Relaxed structures: I4mm Pb2ZrTiO6(100) [perovskite (110)] on P42/mnm SnO2(100)

1 cell of Pb2ZrTiO6(100) on 3 of SnO2(100), with [010] along [01-1]; the film is strained by +1.7% and −4.6% in the plane and +1.9% along its normal. The learned potential PET-MAD placed the film on the substrate, for up to three pairs of terminations. DFT then relaxed up to 6 Å on each side of the interface, with the rest of the substrate held and the rest of the film rigid, and the same atoms of each slab alone.

The interface (90 O, 14 Pb, 24 Sn, 7 Ti and 7 Zr atoms), relaxed in r2SCAN+rVV10:
142
Lattice="3.2048 4.7519 0 -6.4097 4.7519 0 0 0 53.76" pbc="T T F"
O -0.001 1.725 7.409
O -3.206 6.477 7.409
O -0.001 6.477 7.409
Sn -1.603 2.321 8.443
Sn -4.808 7.073 8.443
Sn -1.603 7.073 8.443
O -3.205 3.425 9.302
O 0 3.425 9.302
O -3.205 8.177 9.302
O -4.809 5.725 9.96
O -1.604 5.725 9.96
O 1.601 5.725 9.96
Sn -0.001 0.005 10.845
Sn -3.206 4.757 10.845
Sn -0.001 4.757 10.845
O -4.809 3.822 11.753
O -1.604 3.822 11.753
O 1.601 3.822 11.753
O 0 1.451 12.304
O -3.205 6.203 12.304
O 0 6.203 12.304
Sn -1.602 2.376 13.217
Sn 1.602 2.376 13.217
Sn -1.602 7.128 13.217
O -3.205 3.299 14.14
O 0 3.3 14.14
O -3.205 8.052 14.14
O -4.807 5.676 14.669
O -1.602 5.676 14.669
O 1.602 5.676 14.669
Sn 0 0 15.593
Sn -3.205 4.752 15.593
Sn 0 4.752 15.593
O -4.807 3.828 16.516
O -1.602 3.828 16.516
O 1.602 3.828 16.516
O 0 1.452 17.045
O -3.205 6.204 17.045
O 0 6.204 17.045
Sn -1.602 2.376 17.969
Sn 1.602 2.376 17.969
Sn -1.602 7.128 17.969
O -3.205 3.299 18.892
O 0 3.3 18.892
O -3.205 8.052 18.892
O -4.807 5.676 19.421
O -1.602 5.676 19.421
O 1.602 5.676 19.421
Sn 0 0 20.345
Sn -3.205 4.752 20.345
Sn 0 4.752 20.345
O -4.817 3.828 21.246
O -1.599 3.828 21.26
O 1.609 3.814 21.255
O -0.005 1.427 21.819
O -3.213 6.186 21.828
O 0.014 6.212 21.781
Sn -1.601 2.382 22.738
Sn 1.591 2.374 22.722
Sn -1.593 7.14 22.684
O -3.224 3.376 23.542
O 0.017 3.326 23.594
O -3.205 8.036 23.67
O -4.841 5.714 24.248
O 1.571 5.672 24.192
O -1.535 5.777 24.179
Sn -3.167 4.789 25.012
Sn -0.012 4.734 25.113
Sn 3.171 4.707 25.118
O -1.623 3.688 25.732
O 1.51 3.79 26.122
O -4.718 3.857 26.108
O -2.909 6.029 26.603
O -0.353 1.165 26.716
O -0.05 5.78 27.14
Zr -1.628 7.203 27.655
Ti 1.737 4.872 27.903
Pb -4.804 6.257 27.904
Pb -1.574 3.669 28.004
O -3.278 8.384 28.243
O 0.626 3.686 29.102
O -3.864 3.448 29.232
O -1.087 1.292 29.304
O -2.248 5.861 29.357
O -4.837 5.82 30.617
Zr 0.024 2.549 30.741
Ti -3.126 4.914 30.706
Pb -0.027 6.336 30.712
Pb -3.055 8.629 30.753
O -1.709 3.579 30.904
O -4.076 3.549 32.009
O -0.77 1.115 32.172
O 0.864 3.555 32.244
O -2.478 5.858 32.201
Pb -1.645 3.991 33.626
Ti 1.622 4.948 33.615
O 0.003 5.841 33.612
Pb -4.89 6.398 33.617
Zr -1.597 7.31 33.614
O -3.294 8.327 33.604
O -0.766 1.116 35.047
O 0.871 3.55 34.975
O -3.944 3.555 35.141
O -2.372 5.867 35.069
Zr 0.005 2.558 36.51
O -1.691 3.575 36.501
Ti -3.186 4.948 36.511
O -4.805 5.841 36.509
Pb -0.083 6.398 36.513
Pb -3.247 8.743 36.523
O -3.937 3.55 37.872
O -2.369 5.868 37.943
O -0.77 1.115 37.965
O 0.864 3.555 38.038
Pb -1.645 3.991 39.419
Ti 1.622 4.948 39.408
O 0.003 5.841 39.406
Pb -4.89 6.398 39.41
Zr -1.597 7.31 39.407
O -3.294 8.327 39.397
O -0.766 1.116 40.84
O 0.871 3.55 40.769
O -3.944 3.555 40.934
O -2.372 5.867 40.862
Pb -3.095 8.659 42.159
Zr 0.027 2.535 42.321
O -1.674 3.609 42.316
O -4.812 5.849 42.301
Pb -0.046 6.403 42.3
Ti -3.126 4.989 42.381
O 1.07 3.823 43.533
O -4.011 3.556 43.563
O -2.447 5.947 43.786
O -0.62 1.477 44.076
Ti 1.496 4.673 45.081
Pb -1.521 3.794 45.242
Zr -1.424 7.508 45.245
O 0.027 5.96 45.252
Pb -4.974 6.112 45.28
O -3.133 8.685 45.367
O 0.722 3.482 46.18
O -3.617 3.955 46.335

The strained slab of I4mm Pb2ZrTiO6(100) [perovskite (110)] alone (42 O, 14 Pb, 7 Ti and 7 Zr atoms), relaxed in r2SCAN+rVV10:
70
Lattice="3.2048 4.7519 0 -6.4097 4.7519 0 0 0 33.6" pbc="T T F"
O -0.715 1.418 7.04
O -2.703 5.738 7.041
Pb -1.627 3.83 7.923
O -0.079 5.801 8.003
Pb -4.941 6.073 8.032
O -3.262 8.473 8.036
Ti 1.695 5.077 8.162
Zr -1.784 7.072 8.154
O 0.695 3.445 9.21
O -3.767 3.66 9.385
O -0.985 1.111 9.729
O -2.337 6.119 9.807
Zr 0.035 2.594 10.907
O -4.861 5.813 10.875
Pb -0.01 6.374 10.933
O -1.692 3.62 11.045
Ti -3.198 4.898 10.97
Pb -3.2 8.72 11.081
O -4.085 3.524 12.219
O -0.779 1.119 12.414
O 0.854 3.559 12.486
O -2.507 5.809 12.516
O -3.303 8.331 13.846
Pb -1.654 3.995 13.868
Ti 1.612 4.951 13.857
O -0.007 5.845 13.854
Pb -4.9 6.401 13.858
Zr -1.607 7.314 13.855
O 0.861 3.553 15.217
O -0.776 1.119 15.289
O -2.382 5.871 15.31
O -3.953 3.559 15.383
O -1.701 3.579 16.743
Zr -0.004 2.562 16.752
Ti -3.195 4.951 16.753
O -4.814 5.845 16.751
Pb -0.092 6.401 16.755
Pb -3.257 8.747 16.764
O -3.946 3.553 18.114
O -0.779 1.119 18.207
O -2.378 5.871 18.185
O 0.854 3.559 18.279
Ti 1.612 4.951 19.65
O -0.007 5.845 19.647
Zr -1.607 7.314 19.649
O -3.303 8.331 19.639
Pb -1.654 3.995 19.661
Pb -4.9 6.401 19.652
O 0.861 3.553 21.01
O -0.776 1.119 21.082
O -2.382 5.871 21.104
O -3.953 3.559 21.176
Pb -3.104 8.663 22.401
O -4.822 5.853 22.543
Pb -0.055 6.407 22.542
Zr 0.018 2.539 22.562
O -1.684 3.612 22.558
Ti -3.135 4.993 22.623
O -4.021 3.56 23.805
O 1.06 3.826 23.775
O -2.457 5.95 24.028
O -0.63 1.481 24.318
Ti 1.487 4.676 25.323
Pb -1.53 3.798 25.484
O 0.017 5.963 25.494
Pb -4.983 6.115 25.522
Zr -1.433 7.512 25.486
O -3.142 8.688 25.609
O 0.712 3.485 26.422
O -3.626 3.958 26.577
